Relaxed structures from a DFT study of the reaction Hf-O-H* + SiH(NMe2)3 → Hf-O-SiH(NMe2)2* + HNMe2 (next cycle's ligand exchange; following O-H* + HfCl4 → O-HfCl3* + HCl and then O-HfCl3* + H2O → O-HfCl2(OH)* + HCl and then O-HfCl2(OH)* + H2O → O-HfCl(OH)2* + HCl and then O-HfCl(OH)2* + H2O → O-Hf(OH)3* + HCl; the grafted Hf is bonded to one O and one OH of the surface) on α-cristobalite SiO2(101) with 4.9 single silanols per nm²

They can include metastable forms and reference structures, such as a clean host or a free molecule. Learned potentials proposed many of the starting structures, and made any amorphous part.

A slab (C6H37HfN3O67Si33), relaxed in r2SCAN+rVV10 with the first 40 atoms held:
147
Lattice="12.8567 0 0 -2.0524 12.6918 0 0 0 27.5" pbc="T T F"
H 7.08 2.814 6
H 3.353 5.987 6
H -0.375 9.16 6
H 8.755 12.333 6
H 1.73 0.184 6.474
H 10.859 3.357 6.474
H 7.132 6.53 6.474
H 3.405 9.703 6.474
O 5.86 1.102 7.332
O 2.133 4.275 7.332
O 11.262 7.448 7.332
O 7.535 10.621 7.332
Si 6.589 2.542 7.355
Si 2.862 5.715 7.355
Si -0.866 8.888 7.355
Si 8.264 12.061 7.355
Si 2.254 0.294 7.843
O 9.266 0.518 7.774
Si 11.383 3.467 7.843
O 5.539 3.691 7.774
Si 7.656 6.64 7.843
O 1.812 6.864 7.774
Si 3.929 9.813 7.843
O 10.942 10.037 7.774
O 0 2.816 7.898
O 9.129 5.989 7.898
O 5.402 9.162 7.898
O 1.675 12.335 7.898
Si 5.232 0.017 8.345
O 2.383 1.84 8.29
Si 1.505 3.19 8.345
O 11.512 5.013 8.29
Si 10.634 6.363 8.345
O 7.785 8.186 8.29
Si 6.907 9.536 8.345
O 4.058 11.358 8.29
O 7.806 2.577 8.414
O 4.078 5.75 8.414
O 0.351 8.923 8.414
O 9.48 12.096 8.414
Si 9.103 1.721 8.84
Si 1.649 8.062 8.85
O 10.409 2.67 8.867
Si 5.379 4.894 8.851
O 6.68 5.851 8.862
O 2.951 9.02 8.865
Si 10.78 11.239 8.854
O -0.774 12.193 8.864
O 5.251 0.661 9.828
O 1.544 3.8 9.839
O 10.649 7.01 9.825
O 6.939 10.163 9.83
O 8.869 1.13 10.323
O 5.207 4.324 10.35
O 1.452 7.453 10.333
O 10.591 10.676 10.357
Si 4.588 0.435 11.279
O 0.106 2.186 11.332
Si 0.917 3.584 11.309
O 9.255 5.347 11.283
Si 10.019 6.772 11.289
O 5.483 8.521 11.291
Si 6.298 9.912 11.281
O 1.753 11.712 11.252
O -0.09 4.81 11.617
O 8.992 7.968 11.646
O 5.288 11.135 11.617
O 3.612 1.652 11.66
Si 9.439 1.346 11.816
Si 5.721 4.54 11.872
Si 1.962 7.674 11.853
Si -1.756 10.877 11.882
O 10.885 0.663 11.966
O 7.187 3.895 12.084
O 3.428 7.039 12.078
O -0.289 10.239 12.082
O 9.582 2.902 12.198
O 5.846 6.106 12.249
O 2.104 9.249 12.174
Si 1.258 10.617 12.346
O -1.655 12.433 12.296
O 5.781 0.423 12.39
Si 12.39 1.106 12.392
O 2.075 3.607 12.435
Si 8.728 4.267 12.372
O 11.201 6.794 12.392
Si 4.959 7.446 12.397
O 7.46 9.951 12.405
Si 5.078 12.306 12.694
O 8.394 0.599 12.818
Si 3.412 2.777 12.825
O 4.685 3.78 12.841
Si -0.34 5.928 12.761
Si 8.793 9.103 12.788
O 0.923 6.938 12.852
O 10.066 10.093 12.85
O 1.552 11.199 13.812
O 12.446 1.794 13.854
O 8.886 4.846 13.878
O 5.224 8.038 13.879
H 9.78 5.053 14.177
O -0.675 5.205 14.181
O 4.804 11.613 14.18
O 3.193 2.136 14.279
H -0.329 4.313 14.304
O 8.608 8.472 14.269
H 7.798 7.969 14.41
H 4.599 8.581 14.402
H 5.328 10.832 14.408
H 8.942 11.635 14.398
H 12.269 1.227 14.649
H 3.924 1.658 14.729
H 9.985 0.335 14.817
H -0.947 11.968 14.921
H -0.551 9.556 15.145
C 8.557 12.228 15.227
H 10.977 8.403 15.358
Hf 2.724 11.387 15.352
O 5.123 0.651 15.544
H 5.941 1.143 15.457
O 3.832 9.706 15.59
H 7.918 11.575 15.84
C -1.26 9.148 15.868
N 11.711 0.105 16.001
H 1.954 1.402 16.149
Si -1.738 11.85 16.163
H 3.557 9.101 16.285
N 10.763 10.21 16.408
H 10.66 1.816 16.622
H -0.685 8.644 16.656
H 9.037 9.066 16.759
O 1.56 11.121 16.837
C 11.227 0.985 17.056
H 0.706 11.555 17.095
C 1.896 1.167 17.213
C 9.717 9.74 17.291
N -0.741 12.535 17.415
H 2.913 1.2 17.619
H 12.059 1.402 17.619
H 1.311 1.955 17.707
H 9.134 10.581 17.676
H 10.562 0.461 17.758
H 10.127 9.197 18.154
C -0.948 12.205 18.817
H -1.33 11.188 18.908
H 0.4 0.197 19.31
H 0.002 12.259 19.36

A slab (C6H37HfN3O67Si33), relaxed in r2SCAN+rVV10 with the first 40 atoms held:
147
Lattice="12.8567 0 0 -2.0524 12.6918 0 0 0 27.5" pbc="T T F"
H 7.08 2.814 6
H 3.353 5.987 6
H -0.375 9.16 6
H 8.755 12.333 6
H 1.73 0.184 6.474
H 10.859 3.357 6.474
H 7.132 6.53 6.474
H 3.405 9.703 6.474
O 5.86 1.102 7.332
O 2.133 4.275 7.332
O 11.262 7.448 7.332
O 7.535 10.621 7.332
Si 6.589 2.542 7.355
Si 2.862 5.715 7.355
Si -0.866 8.888 7.355
Si 8.264 12.061 7.355
Si 2.254 0.294 7.843
O 9.266 0.518 7.774
Si 11.383 3.467 7.843
O 5.539 3.691 7.774
Si 7.656 6.64 7.843
O 1.812 6.864 7.774
Si 3.929 9.813 7.843
O 10.942 10.037 7.774
O 0 2.816 7.898
O 9.129 5.989 7.898
O 5.402 9.162 7.898
O 1.675 12.335 7.898
Si 5.232 0.017 8.345
O 2.383 1.84 8.29
Si 1.505 3.19 8.345
O 11.512 5.013 8.29
Si 10.634 6.363 8.345
O 7.785 8.186 8.29
Si 6.907 9.536 8.345
O 4.058 11.358 8.29
O 7.806 2.577 8.414
O 4.078 5.75 8.414
O 0.351 8.923 8.414
O 9.48 12.096 8.414
Si 1.649 8.062 8.848
Si 10.779 11.239 8.848
Si 9.108 1.72 8.85
O 10.408 2.677 8.864
Si 5.376 4.892 8.855
O 6.679 5.847 8.863
O 2.951 9.02 8.865
O -0.774 12.192 8.864
O 5.248 0.674 9.821
O 1.54 3.834 9.823
O 10.646 7.004 9.827
O 6.911 10.161 9.834
O 8.95 1.134 10.35
O 1.449 7.45 10.328
O 10.573 10.664 10.341
O 5.184 4.316 10.351
O 0.122 2.148 11.235
O 1.792 11.674 11.218
Si 4.59 0.417 11.269
Si 0.893 3.573 11.272
O 9.218 5.358 11.281
Si 10.005 6.771 11.287
O 5.494 8.51 11.32
Si 6.294 9.912 11.3
O -0.14 4.765 11.62
O 8.996 7.981 11.639
O 3.575 1.603 11.659
O 5.282 11.126 11.667
Si 1.964 7.649 11.848
Si 9.462 1.37 11.869
Si 5.691 4.509 11.879
Si -1.741 10.856 11.853
O -0.275 10.206 12.017
O 10.922 0.742 12.136
O 7.16 3.87 12.075
O 3.43 7.018 12.065
O 9.568 2.934 12.23
O 2.106 9.219 12.195
O -1.602 12.416 12.244
O 5.822 6.07 12.268
Si 1.264 10.595 12.314
O 5.784 0.447 12.372
Si 12.478 1.104 12.374
O 2.049 3.594 12.4
Si 8.688 4.284 12.378
O 11.19 6.776 12.389
Si 4.956 7.426 12.412
O 7.475 9.963 12.4
Si 5.07 12.325 12.719
O 8.401 0.6 12.829
Si 3.368 2.745 12.804
O 4.658 3.723 12.843
Si -0.357 5.902 12.754
O 0.922 6.892 12.828
Si 8.805 9.115 12.785
O 10.088 10.094 12.839
O -0.146 1.775 13.841
O 1.516 11.214 13.769
O 8.805 4.893 13.876
O 5.208 7.99 13.903
H 0.758 1.735 14.186
O 3.023 2.106 14.245
H 9.686 5.105 14.203
O -0.683 5.208 14.191
O 4.737 11.693 14.215
H -0.36 4.311 14.329
O 8.633 8.479 14.263
H 7.814 7.996 14.42
H 4.621 8.606 14.393
H 5.261 10.938 14.52
H 3.691 1.602 14.762
H 0.384 8.741 14.889
H -1.149 9.632 14.923
H -1.146 7.866 15.065
H 10.259 11.866 15.083
C -0.611 8.782 15.346
Hf 2.63 11.349 15.358
O 3.856 9.727 15.534
O 4.879 0.617 15.654
H 5.66 1.169 15.715
H 9.225 10.55 15.664
C 9.726 11.471 15.959
H 3.639 9.116 16.244
H 8.967 12.216 16.237
H 8.954 7.021 16.43
H 1.199 0.087 16.635
O 1.439 10.848 16.74
N -0.491 8.935 16.793
H 10.653 6.962 16.892
H 0.672 10.218 16.857
H 1.346 7.943 17.028
H 7.598 9.01 17.086
N 10.633 11.223 17.062
H -0.057 6.878 17.163
C 9.664 7.272 17.227
C 0.315 7.883 17.399
N 9.635 8.69 17.509
C -1.477 12.401 17.457
Si 11.028 9.671 17.646
H 12.753 0.514 17.762
C 8.322 9.155 17.901
H 9.401 6.673 18.11
H 8.348 10.218 18.144
H -0.813 12.174 18.292
H 0.335 8.003 18.483
H 7.946 8.611 18.779
H -1.277 9.851 19.017

A slab (C6H37HfN3O67Si33), relaxed in r2SCAN+rVV10 with the first 40 atoms held:
147
Lattice="12.8567 0 0 -2.0524 12.6918 0 0 0 27.5" pbc="T T F"
H 7.08 2.814 6
H 3.353 5.987 6
H -0.375 9.16 6
H 8.755 12.333 6
H 1.73 0.184 6.474
H 10.859 3.357 6.474
H 7.132 6.53 6.474
H 3.405 9.703 6.474
O 5.86 1.102 7.332
O 2.133 4.275 7.332
O 11.262 7.448 7.332
O 7.535 10.621 7.332
Si 6.589 2.542 7.355
Si 2.862 5.715 7.355
Si -0.866 8.888 7.355
Si 8.264 12.061 7.355
Si 2.254 0.294 7.843
O 9.266 0.518 7.774
Si 11.383 3.467 7.843
O 5.539 3.691 7.774
Si 7.656 6.64 7.843
O 1.812 6.864 7.774
Si 3.929 9.813 7.843
O 10.942 10.037 7.774
O 0 2.816 7.898
O 9.129 5.989 7.898
O 5.402 9.162 7.898
O 1.675 12.335 7.898
Si 5.232 0.017 8.345
O 2.383 1.84 8.29
Si 1.505 3.19 8.345
O 11.512 5.013 8.29
Si 10.634 6.363 8.345
O 7.785 8.186 8.29
Si 6.907 9.536 8.345
O 4.058 11.358 8.29
O 7.806 2.577 8.414
O 4.078 5.75 8.414
O 0.351 8.923 8.414
O 9.48 12.096 8.414
Si 9.103 1.721 8.843
Si 5.378 4.893 8.85
Si 1.65 8.063 8.846
O 10.409 2.671 8.866
O 6.681 5.848 8.863
O 2.952 9.02 8.865
Si 10.779 11.238 8.855
O -0.775 12.193 8.863
O 5.251 0.668 9.824
O 1.539 3.805 9.839
O 10.67 6.993 9.831
O 6.932 10.161 9.832
O 8.876 1.143 10.333
O 5.185 4.322 10.344
O 1.461 7.45 10.329
O 10.585 10.668 10.355
O 1.746 11.724 11.239
Si 4.591 0.441 11.277
O 0.096 2.191 11.329
Si 0.916 3.585 11.308
O 9.235 5.337 11.27
Si 10.017 6.752 11.282
O 5.482 8.523 11.3
Si 6.301 9.912 11.29
O -0.095 4.81 11.629
O 9.01 7.968 11.614
O 5.299 11.136 11.639
O 3.615 1.657 11.665
Si 9.439 1.351 11.833
Si 1.984 7.695 11.839
Si 5.71 4.531 11.862
Si -1.755 10.864 11.88
O 10.887 0.671 11.981
O 7.17 3.863 12.043
O 3.436 7.041 12.084
O 2.125 9.268 12.146
O -0.284 10.226 12.06
O 9.582 2.909 12.224
O 5.854 6.097 12.236
Si 1.258 10.625 12.33
O -1.646 12.426 12.273
O 5.782 0.425 12.386
Si 12.401 1.09 12.385
O 2.069 3.603 12.438
Si 8.698 4.261 12.359
O 11.178 6.733 12.413
Si 4.972 7.439 12.402
O 7.469 9.932 12.406
Si 5.077 12.312 12.711
O 8.396 0.603 12.83
Si 3.409 2.777 12.833
O 4.676 3.788 12.844
Si -0.311 5.945 12.756
O 0.928 6.979 12.842
Si 8.804 9.084 12.775
O 10.073 10.076 12.851
O 1.541 11.198 13.797
O 12.491 1.649 13.904
O 8.787 4.864 13.862
O 5.241 8.004 13.893
H -0.41 2.599 14.054
O -0.518 5.198 14.196
H 9.64 5.171 14.184
O 8.622 8.388 14.227
O 4.782 11.641 14.199
O 3.178 2.149 14.289
H 7.781 7.939 14.37
H 4.639 8.588 14.403
H 5.347 10.911 14.485
H 3.881 1.645 14.755
H 7.955 12.068 14.786
H 0.041 5.481 14.922
H -0.508 9.493 14.883
H -1.272 11.761 14.894
H 11.217 8.141 15.063
H 8.43 10.462 15.388
Hf 2.681 11.351 15.367
H 5.873 1.102 15.535
O 5.048 0.618 15.596
C -1.083 8.915 15.608
O 3.844 9.697 15.579
C 8.203 11.485 15.686
H 1.756 1.043 15.974
H 10.82 1.384 16.076
Si 10.918 11.473 16.185
H -0.369 8.42 16.284
H 3.599 9.089 16.283
N 10.862 9.775 16.334
H 7.308 11.464 16.325
N 9.32 12.059 16.411
H 9.428 8.296 16.737
O 1.487 11.01 16.8
C 11.079 0.699 16.896
H 0.578 11.36 17.039
C 1.729 0.873 17.051
C 10.018 9.058 17.263
N -0.87 12.241 17.341
H 2.751 0.956 17.436
H 11.934 1.116 17.424
H 1.132 1.674 17.507
H 10.231 0.674 17.593
H 9.328 9.746 17.755
H 10.608 8.549 18.039
C -1.073 12.01 18.765
H -1.436 10.994 18.929
H 0.255 0.019 19.202
H -0.127 12.124 19.304

A slab (C6H37HfN3O67Si33), relaxed in r2SCAN+rVV10 with the first 40 atoms held:
147
Lattice="12.8567 0 0 -2.0524 12.6918 0 0 0 27.5" pbc="T T F"
H 7.08 2.814 6
H 3.353 5.987 6
H -0.375 9.16 6
H 8.755 12.333 6
H 1.73 0.184 6.474
H 10.859 3.357 6.474
H 7.132 6.53 6.474
H 3.405 9.703 6.474
O 5.86 1.102 7.332
O 2.133 4.275 7.332
O 11.262 7.448 7.332
O 7.535 10.621 7.332
Si 6.589 2.542 7.355
Si 2.862 5.715 7.355
Si -0.866 8.888 7.355
Si 8.264 12.061 7.355
Si 2.254 0.294 7.843
O 9.266 0.518 7.774
Si 11.383 3.467 7.843
O 5.539 3.691 7.774
Si 7.656 6.64 7.843
O 1.812 6.864 7.774
Si 3.929 9.813 7.843
O 10.942 10.037 7.774
O 0 2.816 7.898
O 9.129 5.989 7.898
O 5.402 9.162 7.898
O 1.675 12.335 7.898
Si 5.232 0.017 8.345
O 2.383 1.84 8.29
Si 1.505 3.19 8.345
O 11.512 5.013 8.29
Si 10.634 6.363 8.345
O 7.785 8.186 8.29
Si 6.907 9.536 8.345
O 4.058 11.358 8.29
O 7.806 2.577 8.414
O 4.078 5.75 8.414
O 0.351 8.923 8.414
O 9.48 12.096 8.414
Si 9.109 1.721 8.848
Si 1.649 8.063 8.842
Si 10.78 11.236 8.848
O 10.407 2.678 8.864
Si 5.378 4.893 8.856
O 6.679 5.85 8.863
O 2.951 9.021 8.865
O -0.775 12.194 8.863
O 5.269 0.679 9.815
O 1.503 3.837 9.827
O 10.638 7.024 9.815
O 6.91 10.14 9.847
O 8.949 1.127 10.344
O 1.451 7.442 10.316
O 10.592 10.632 10.331
O 5.202 4.332 10.362
O 1.793 11.704 11.22
Si 4.604 0.439 11.26
O 0.109 2.185 11.296
Si 0.88 3.607 11.3
O 9.2 5.382 11.259
Si 9.994 6.792 11.273
Si 6.31 9.927 11.326
O 5.482 8.543 11.398
O 3.597 1.638 11.622
O 8.988 8.003 11.636
O -0.137 4.802 11.681
O 5.315 11.161 11.675
Si 1.975 7.668 11.826
Si -1.715 10.853 11.838
Si 9.48 1.382 11.854
Si 5.709 4.528 11.89
O -0.248 10.206 12.027
O 10.925 0.725 12.117
O 7.177 3.892 12.102
O 3.426 7.004 12.056
O 2.152 9.241 12.14
O 9.597 2.951 12.18
O -1.577 12.422 12.17
O 5.827 6.087 12.296
Si 1.294 10.602 12.303
O 5.79 0.468 12.371
Si 12.479 1.085 12.386
O 2.075 3.62 12.388
Si 8.717 4.296 12.363
O 11.174 6.796 12.369
Si 4.938 7.428 12.45
O 7.493 9.975 12.427
Si 5.088 12.365 12.717
O 8.406 0.652 12.833
Si 3.386 2.761 12.78
Si -0.362 5.965 12.792
O 0.915 6.965 12.82
Si 8.833 9.13 12.794
O 10.113 10.113 12.84
O 4.676 3.74 12.854
O 1.568 11.184 13.77
O -0.178 1.634 13.896
O 8.886 4.891 13.863
O 5.119 7.928 13.976
H 0.731 1.699 14.215
O 3.056 2.092 14.211
H 9.785 5.03 14.188
O 4.757 11.75 14.22
O -0.647 5.369 14.261
O 8.711 8.489 14.276
H 7.981 7.881 14.428
H 4.599 8.627 14.423
H 2.664 5.51 14.611
H -0.13 8.838 14.624
H 5.276 11.003 14.551
H 3.745 1.622 14.733
H 1.717 4.075 15.017
H 0.005 5.586 14.983
H 2.053 7.868 14.996
C 2.231 4.941 15.437
H 11.374 7.968 15.369
Hf 2.676 11.425 15.352
C -0.717 8.733 15.537
O 4.932 0.695 15.643
H 5.728 1.228 15.638
O 3.918 9.864 15.64
H -1.223 9.685 15.724
H 3.041 4.568 16.075
N 1.274 5.767 16.179
Si 1.573 7.477 16.334
H 3.6 9.217 16.305
H 4.172 6.618 16.48
N 0.156 8.4 16.674
O 1.44 10.967 16.748
H 0.952 10.12 16.82
H 0.219 4.122 16.952
C 0.712 5.031 17.311
C 3.984 7.009 17.482
N 2.81 7.88 17.483
H -0.032 5.634 17.83
H 4.869 7.581 17.777
H 11.404 7.566 17.778
C -0.618 8.267 17.904
H 1.486 4.732 18.03
H 3.882 6.162 18.174
H -1.041 9.236 18.19
H 0.006 7.915 18.726
C 2.648 8.592 18.741
H 1.84 9.317 18.674
H 3.565 9.147 18.968
H 2.456 7.912 19.584

A slab (H18HfO67Si32), relaxed in r2SCAN+rVV10 with the first 40 atoms held:
118
Lattice="12.8567 0 0 -2.0524 12.6918 0 0 0 27.5" pbc="T T F"
H 7.08 2.814 6
H 3.353 5.987 6
H -0.375 9.16 6
H 8.755 12.333 6
H 1.73 0.184 6.474
H 10.859 3.357 6.474
H 7.132 6.53 6.474
H 3.405 9.703 6.474
O 5.86 1.102 7.332
O 2.133 4.275 7.332
O 11.262 7.448 7.332
O 7.535 10.621 7.332
Si 6.589 2.542 7.355
Si 2.862 5.715 7.355
Si -0.866 8.888 7.355
Si 8.264 12.061 7.355
Si 2.254 0.294 7.843
O 9.266 0.518 7.774
Si 11.383 3.467 7.843
O 5.539 3.691 7.774
Si 7.656 6.64 7.843
O 1.812 6.864 7.774
Si 3.929 9.813 7.843
O 10.942 10.037 7.774
O 0 2.816 7.898
O 9.129 5.989 7.898
O 5.402 9.162 7.898
O 1.675 12.335 7.898
Si 5.232 0.017 8.345
O 2.383 1.84 8.29
Si 1.505 3.19 8.345
O 11.512 5.013 8.29
Si 10.634 6.363 8.345
O 7.785 8.186 8.29
Si 6.907 9.536 8.345
O 4.058 11.358 8.29
O 7.806 2.577 8.414
O 4.078 5.75 8.414
O 0.351 8.923 8.414
O 9.48 12.096 8.414
Si 9.108 1.72 8.851
O 10.407 2.677 8.864
Si 5.379 4.892 8.853
O 6.679 5.851 8.863
Si 1.65 8.062 8.851
O 2.952 9.021 8.864
Si 10.779 11.237 8.852
O -0.775 12.192 8.864
O 5.224 0.676 9.818
O 1.528 3.828 9.825
O 10.661 7.015 9.819
O 6.91 10.174 9.83
O 1.47 7.452 10.335
O 10.567 10.656 10.343
O 8.942 1.144 10.354
O 5.205 4.318 10.352
O 9.192 5.366 11.228
Si 4.559 0.46 11.271
O 0.097 2.173 11.27
Si 0.872 3.596 11.277
Si 9.987 6.777 11.258
O 5.456 8.552 11.301
Si 6.264 9.953 11.286
O 1.739 11.729 11.266
O 3.563 1.67 11.64
O -0.154 4.805 11.597
O 8.971 7.987 11.591
O 5.263 11.174 11.641
Si 9.439 1.383 11.878
Si 5.684 4.542 11.884
Si 1.941 7.691 11.866
Si 11.082 10.852 11.868
O 7.155 3.928 12.142
O 3.407 7.073 12.145
O -0.307 10.218 12.056
O 10.897 0.761 12.153
O 9.549 2.952 12.232
O 5.809 6.114 12.239
O 2.077 9.263 12.18
O -1.644 12.417 12.24
O 5.767 0.505 12.354
Si 12.455 1.111 12.396
O 2.025 3.64 12.407
Si 8.701 4.318 12.367
O 11.142 6.786 12.39
Si 4.946 7.467 12.397
O 7.437 9.978 12.4
Si 1.229 10.631 12.355
Si -0.386 5.93 12.74
Si 8.754 9.101 12.748
Si 5.032 12.354 12.715
O 8.37 0.625 12.836
Si 3.351 2.794 12.803
O 4.636 3.782 12.845
O 0.88 6.933 12.826
O 10.035 10.081 12.837
O 8.935 4.988 13.834
O 1.482 11.216 13.819
O -0.16 1.75 13.872
O 5.148 8.094 13.896
H 0.734 1.672 14.234
O 3.028 2.146 14.24
H 9.844 4.95 14.165
O -0.739 5.22 14.163
H 6.063 8.096 14.212
O 8.388 8.377 14.16
O 4.657 11.717 14.189
H 8.791 7.521 14.342
H -0.277 4.405 14.387
H 5.119 10.932 14.509
H 3.736 1.693 14.761
H 5.784 1.227 15.435
Hf 2.519 11.502 15.447
H 3.941 9.146 15.496
O 4.949 0.771 15.552
O 3.629 9.965 15.89
O 1.155 11.454 16.795
H 0.733 10.871 17.421

A slab (C4H30HfN2O67Si33), relaxed in r2SCAN+rVV10 with the first 40 atoms held:
137
Lattice="12.8567 0 0 -2.0524 12.6918 0 0 0 27.5" pbc="T T F"
H 7.08 2.814 6
H 3.353 5.987 6
H -0.375 9.16 6
H 8.755 12.333 6
H 1.73 0.184 6.474
H 10.859 3.357 6.474
H 7.132 6.53 6.474
H 3.405 9.703 6.474
O 5.86 1.102 7.332
O 2.133 4.275 7.332
O 11.262 7.448 7.332
O 7.535 10.621 7.332
Si 6.589 2.542 7.355
Si 2.862 5.715 7.355
Si -0.866 8.888 7.355
Si 8.264 12.061 7.355
Si 2.254 0.294 7.843
O 9.266 0.518 7.774
Si 11.383 3.467 7.843
O 5.539 3.691 7.774
Si 7.656 6.64 7.843
O 1.812 6.864 7.774
Si 3.929 9.813 7.843
O 10.942 10.037 7.774
O 0 2.816 7.898
O 9.129 5.989 7.898
O 5.402 9.162 7.898
O 1.675 12.335 7.898
Si 5.232 0.017 8.345
O 2.383 1.84 8.29
Si 1.505 3.19 8.345
O 11.512 5.013 8.29
Si 10.634 6.363 8.345
O 7.785 8.186 8.29
Si 6.907 9.536 8.345
O 4.058 11.358 8.29
O 7.806 2.577 8.414
O 4.078 5.75 8.414
O 0.351 8.923 8.414
O 9.48 12.096 8.414
Si 1.646 8.063 8.845
Si 9.106 1.718 8.857
O 10.408 2.673 8.865
Si 5.378 4.896 8.857
O 6.684 5.845 8.863
O 2.951 9.017 8.866
Si 10.781 11.238 8.851
O -0.775 12.196 8.863
O 5.227 0.663 9.825
O 1.54 3.825 9.826
O 10.658 6.997 9.826
O 6.952 10.166 9.83
O 1.408 7.448 10.315
O 10.596 10.661 10.345
O 8.923 1.151 10.365
O 5.187 4.365 10.372
O 0.084 2.148 11.226
O 5.502 8.479 11.214
Si 4.579 0.418 11.282
Si 0.867 3.566 11.262
O 9.231 5.317 11.254
Si 10.003 6.744 11.274
Si 6.305 9.88 11.277
O 1.759 11.688 11.274
O -0.165 4.763 11.595
O 8.98 7.944 11.614
O 5.277 11.087 11.617
O 3.587 1.627 11.671
Si 1.933 7.647 11.829
Si 9.406 1.346 11.901
Si 5.66 4.57 11.909
Si 11.098 10.862 11.873
O 3.402 7.005 11.996
O 10.882 0.749 12.148
O 7.128 3.939 12.134
O -0.295 10.229 12.095
O 2.074 9.211 12.187
O 9.485 2.904 12.31
O -1.639 12.428 12.252
O 5.791 0.432 12.362
Si 12.438 1.11 12.371
O 2.009 3.583 12.406
Si 8.674 4.299 12.39
O 5.772 6.119 12.358
O 11.169 6.758 12.393
Si 4.906 7.493 12.362
O 7.45 9.892 12.416
Si 1.256 10.594 12.371
Si -0.374 5.887 12.743
Si 5.037 12.242 12.708
O 8.366 0.527 12.85
Si 3.35 2.769 12.806
O 0.904 6.877 12.817
Si 8.803 9.067 12.776
O 10.038 10.106 12.824
O 4.618 3.775 12.855
O 5.018 8.32 13.738
O -0.183 1.798 13.833
O 1.557 11.168 13.835
O 8.853 4.992 13.856
O 4.651 11.51 14.149
H 0.72 1.748 14.176
H 9.76 5.066 14.182
O -0.69 5.168 14.17
O 8.704 8.369 14.232
H 4.958 10.591 14.243
O 3.042 2.143 14.262
H -0.374 4.264 14.282
H 8.394 7.458 14.258
H 4.664 7.969 14.64
H 2.763 6.413 14.731
H 3.793 1.735 14.755
H 5.945 1.282 15.223
H 2.183 8.015 15.197
O 5.119 0.844 15.436
Hf 2.58 11.605 15.442
H 4.88 5.604 15.539
C 2.698 7.125 15.559
H 6.505 8.995 15.656
N 4.047 7.472 16.027
O 3.569 10.086 16.19
C 4.792 6.268 16.405
H 2.092 6.666 16.35
H 5.791 6.538 16.742
C 6.828 9.217 16.675
H 7.233 10.237 16.684
O 1.185 11.726 16.74
H 7.654 8.535 16.909
Si 4.135 8.868 17.098
H 0.394 12.124 17.091
H 4.292 5.708 17.206
N 5.737 9.058 17.618
H 3.3 8.678 18.309
C 6.121 9.286 18.994
H 6.515 10.301 19.141
H 6.902 8.581 19.303
H 5.265 9.155 19.657

A slab (C4H30HfN2O67Si33), relaxed in r2SCAN+rVV10 with the first 40 atoms held:
137
Lattice="12.8567 0 0 -2.0524 12.6918 0 0 0 27.5" pbc="T T F"
H 7.08 2.814 6
H 3.353 5.987 6
H -0.375 9.16 6
H 8.755 12.333 6
H 1.73 0.184 6.474
H 10.859 3.357 6.474
H 7.132 6.53 6.474
H 3.405 9.703 6.474
O 5.86 1.102 7.332
O 2.133 4.275 7.332
O 11.262 7.448 7.332
O 7.535 10.621 7.332
Si 6.589 2.542 7.355
Si 2.862 5.715 7.355
Si -0.866 8.888 7.355
Si 8.264 12.061 7.355
Si 2.254 0.294 7.843
O 9.266 0.518 7.774
Si 11.383 3.467 7.843
O 5.539 3.691 7.774
Si 7.656 6.64 7.843
O 1.812 6.864 7.774
Si 3.929 9.813 7.843
O 10.942 10.037 7.774
O 0 2.816 7.898
O 9.129 5.989 7.898
O 5.402 9.162 7.898
O 1.675 12.335 7.898
Si 5.232 0.017 8.345
O 2.383 1.84 8.29
Si 1.505 3.19 8.345
O 11.512 5.013 8.29
Si 10.634 6.363 8.345
O 7.785 8.186 8.29
Si 6.907 9.536 8.345
O 4.058 11.358 8.29
O 7.806 2.577 8.414
O 4.078 5.75 8.414
O 0.351 8.923 8.414
O 9.48 12.096 8.414
Si 1.646 8.063 8.844
Si 9.106 1.719 8.857
O 10.408 2.674 8.865
Si 5.377 4.896 8.857
O 6.683 5.845 8.863
O 2.951 9.017 8.866
Si 10.781 11.238 8.851
O -0.775 12.196 8.863
O 5.226 0.661 9.826
O 1.54 3.828 9.825
O 10.659 6.996 9.827
O 6.951 10.166 9.83
O 1.408 7.448 10.315
O 10.598 10.662 10.347
O 8.925 1.153 10.365
O 5.185 4.362 10.371
O 0.086 2.149 11.225
O 5.496 8.483 11.215
Si 4.579 0.421 11.283
Si 0.866 3.569 11.261
O 9.224 5.322 11.253
Si 10.001 6.746 11.273
Si 6.302 9.882 11.277
O 1.758 11.691 11.281
O -0.167 4.764 11.592
O 8.982 7.949 11.61
O 5.277 11.092 11.616
O 3.588 1.631 11.668
Si 1.931 7.648 11.83
Si 9.408 1.35 11.901
Si 5.657 4.57 11.908
Si 11.097 10.864 11.875
O 3.4 7.004 11.998
O 10.883 0.754 12.15
O 7.125 3.937 12.133
O -0.296 10.231 12.101
O 2.073 9.211 12.187
O 9.485 2.909 12.309
O -1.639 12.431 12.253
O 5.792 0.436 12.362
Si 12.44 1.114 12.372
O 2.008 3.588 12.404
Si 8.67 4.302 12.389
O 5.772 6.119 12.352
O 11.164 6.756 12.395
Si 4.904 7.492 12.362
O 7.446 9.892 12.417
Si 1.255 10.594 12.376
Si -0.376 5.887 12.742
Si 5.038 12.247 12.706
O 8.367 0.532 12.85
Si 3.348 2.771 12.805
O 0.9 6.879 12.816
Si 8.802 9.069 12.775
O 10.034 10.111 12.826
O 4.616 3.778 12.858
O 5.019 8.314 13.741
O -0.179 1.802 13.833
O 1.56 11.162 13.842
O 8.845 4.994 13.856
O 4.653 11.517 14.148
H 0.726 1.757 14.173
H 9.751 5.073 14.183
O -0.687 5.165 14.169
O 8.707 8.369 14.229
O 3.033 2.139 14.256
H -0.378 4.258 14.275
H 8.378 7.464 14.256
H 4.964 10.601 14.25
H 4.661 7.957 14.638
H 2.732 6.41 14.733
H 3.781 1.729 14.754
H 5.93 1.283 15.219
H 2.175 8.024 15.188
O 5.108 0.841 15.437
Hf 2.59 11.596 15.445
H 4.809 5.562 15.56
C 2.677 7.128 15.556
H 6.501 9.081 15.648
N 4.03 7.46 16.021
O 3.604 10.084 16.178
H 2.064 6.683 16.35
C 4.757 6.248 16.411
H 5.771 6.504 16.716
C 6.843 9.177 16.679
H 7.61 8.408 16.838
H 7.334 10.153 16.784
O 1.201 11.692 16.751
Si 4.142 8.857 17.09
H 0.378 12.026 17.094
H 4.266 5.72 17.238
N 5.744 9.026 17.615
H 3.302 8.68 18.3
C 6.148 9.097 19.002
H 6.86 8.297 19.247
H 6.635 10.054 19.227
H 5.284 8.994 19.659
